Relaxed point defects in Y2MgGe2 (P4/mbm)

Each is one defect in a periodic cell, named by the atoms that it adds and removes. Nearby atoms may have rearranged, and its site needn't be the most stable one. Unless it was free, the lattice is the bulk crystal's, which may come from another functional.

One Y vacancy (Ge24Mg12Y23), relaxed in PBEsol:
59
Lattice="7.1968 7.1968 0 -7.1968 7.1968 0 0 0 12.5952" pbc="T T T"
Y -1.209 2.389 0
Y -2.349 5.91 0
Y 4.873 5.949 0
Y -4.885 8.446 0
Y 2.351 8.471 0
Y -1.279 9.516 0
Y 1.275 12.071 0
Mg 3.544 3.63 2.013
Ge 2.711 6.31 2.034
Mg 0.031 7.142 2.013
Mg -0.007 0.012 2.111
Ge 0.875 2.707 2.095
Mg -3.587 3.591 2.111
Ge -0.891 4.474 2.095
Ge -4.484 6.311 2.102
Ge -2.706 8.09 2.082
Ge 4.496 8.095 2.113
Ge 0.886 9.905 2.091
Ge -0.89 11.681 2.091
Y -1.271 2.327 4.208
Y 1.275 4.873 4.18
Y -2.304 5.929 4.186
Y 4.852 5.911 4.182
Y -4.866 8.491 4.186
Y 2.312 8.451 4.182
Y -1.274 9.521 4.185
Y 1.275 12.07 4.202
Ge 0.895 2.716 6.298
Mg 3.601 3.601 6.298
Ge -0.882 4.494 6.298
Ge -4.483 6.312 6.298
Ge 2.708 6.307 6.298
Mg 0.002 7.199 6.298
Ge -2.709 8.086 6.298
Ge 4.481 8.08 6.298
Ge 0.886 9.902 6.298
Mg 3.594 10.793 6.298
Ge -0.894 11.681 6.298
Mg -0.002 14.389 6.298
Y -1.271 2.327 8.387
Y 1.275 4.873 8.415
Y -2.304 5.929 8.409
Y 4.852 5.911 8.413
Y -4.866 8.491 8.409
Y 2.312 8.451 8.413
Y -1.274 9.521 8.41
Y 1.275 12.07 8.393
Mg -0.007 0.012 10.484
Ge 0.875 2.707 10.5
Mg -3.587 3.591 10.484
Ge -0.891 4.474 10.5
Ge -4.484 6.311 10.493
Ge -2.706 8.09 10.513
Ge 4.496 8.095 10.482
Ge 0.886 9.905 10.504
Ge -0.89 11.681 10.504
Mg 3.544 3.63 10.582
Ge 2.711 6.31 10.561
Mg 0.031 7.142 10.582

One Mg vacancy (Ge24Mg11Y24), relaxed in PBEsol:
59
Lattice="7.1968 7.1968 0 -7.1968 7.1968 0 0 0 12.5952" pbc="T T T"
Y -1.258 2.297 0.04
Y 1.28 4.877 0.003
Y -2.32 5.917 0.003
Y 4.9 5.939 0.04
Y -4.9 8.454 0.04
Y 2.32 8.477 0.003
Y -1.28 9.517 0.003
Y 1.258 12.097 0.04
Ge 0.892 2.728 2.099
Mg -3.598 3.598 2.099
Mg 3.598 3.598 2.099
Ge -0.88 4.491 2.099
Ge -4.468 6.305 2.099
Ge 2.706 6.317 2.099
Mg 0 7.197 2.099
Ge -2.706 8.076 2.099
Ge 4.468 8.088 2.099
Ge 0.88 9.902 2.099
Ge -0.892 11.665 2.099
Y -1.258 2.297 4.158
Y 1.28 4.877 4.195
Y -2.32 5.917 4.195
Y 4.9 5.939 4.158
Y -4.9 8.454 4.158
Y 2.32 8.477 4.195
Y -1.28 9.517 4.195
Y 1.258 12.097 4.158
Mg 0 0 6.342
Ge 0.888 2.698 6.288
Mg -3.598 3.598 6.281
Mg 3.598 3.598 6.281
Ge -0.884 4.48 6.29
Ge -4.499 6.309 6.288
Ge 2.717 6.313 6.29
Mg 0 7.197 6.298
Ge -2.717 8.081 6.29
Ge 4.499 8.084 6.288
Ge 0.884 9.913 6.29
Ge -0.888 11.696 6.288
Y -1.276 2.333 8.397
Y 1.281 4.872 8.397
Y -2.324 5.916 8.397
Y 4.864 5.921 8.397
Y -4.864 8.472 8.397
Y 2.324 8.477 8.397
Y -1.281 9.521 8.397
Y 1.276 12.06 8.397
Mg 0 0 10.452
Ge 0.888 2.698 10.506
Mg -3.598 3.598 10.513
Mg 3.598 3.598 10.513
Ge -0.884 4.48 10.503
Ge -4.499 6.309 10.506
Ge 2.717 6.313 10.503
Mg 0 7.197 10.495
Ge -2.717 8.081 10.503
Ge 4.499 8.084 10.506
Ge 0.884 9.913 10.503
Ge -0.888 11.696 10.506

One Ge vacancy (Ge23Mg12Y24), relaxed in PBEsol:
59
Lattice="7.1968 7.1968 0 -7.1968 7.1968 0 0 0 12.5952" pbc="T T T"
Y -1.284 2.314 0.014
Y 1.275 12.07 -0.001
Ge 0.896 2.731 2.099
Ge -0.867 4.494 2.099
Ge -4.486 6.309 2.099
Mg -0.04 7.206 2.099
Mg 7.18 7.21 2.099
Ge 4.376 7.975 2.099
Ge -2.703 8.092 2.099
Ge 0.901 9.907 2.099
Mg -3.589 10.756 2.099
Mg 3.611 10.779 2.099
Ge -0.888 11.696 2.099
Y -1.284 2.314 4.184
Y 1.245 4.843 4.223
Y -2.331 5.921 4.203
Y 4.9 5.939 4.21
Y -4.874 8.464 4.203
Y 2.341 8.499 4.21
Y -1.268 9.527 4.204
Y 1.275 12.07 4.199
Mg 0.003 0.006 6.309
Ge 0.889 2.715 6.298
Mg -3.592 3.601 6.309
Mg 3.597 3.601 6.309
Ge -0.883 4.488 6.298
Ge -4.487 6.309 6.299
Ge 2.71 6.308 6.251
Mg 0.002 7.196 6.309
Ge -2.71 8.085 6.297
Ge 4.492 8.09 6.3
Ge 0.894 9.908 6.298
Ge -0.887 11.689 6.298
Y -1.272 2.327 8.397
Y 1.286 4.884 8.397
Y -2.321 5.923 8.397
Y 4.872 5.927 8.397
Y -4.872 8.474 8.397
Y 2.329 8.47 8.397
Y -1.274 9.521 8.397
Y 1.275 12.07 8.397
Mg 0.003 0.006 10.485
Ge 0.889 2.715 10.496
Mg -3.592 3.601 10.485
Mg 3.597 3.601 10.485
Ge -0.883 4.488 10.496
Ge -4.487 6.309 10.494
Ge 2.71 6.308 10.542
Mg 0.002 7.196 10.485
Ge -2.71 8.085 10.496
Ge 4.492 8.09 10.494
Ge 0.894 9.908 10.496
Ge -0.887 11.689 10.496
Y 1.245 4.843 12.571
Y -2.331 5.921 12.591
Y 4.9 5.939 12.584
Y -4.874 8.464 12.591
Y 2.341 8.499 12.584
Y -1.268 9.527 12.59
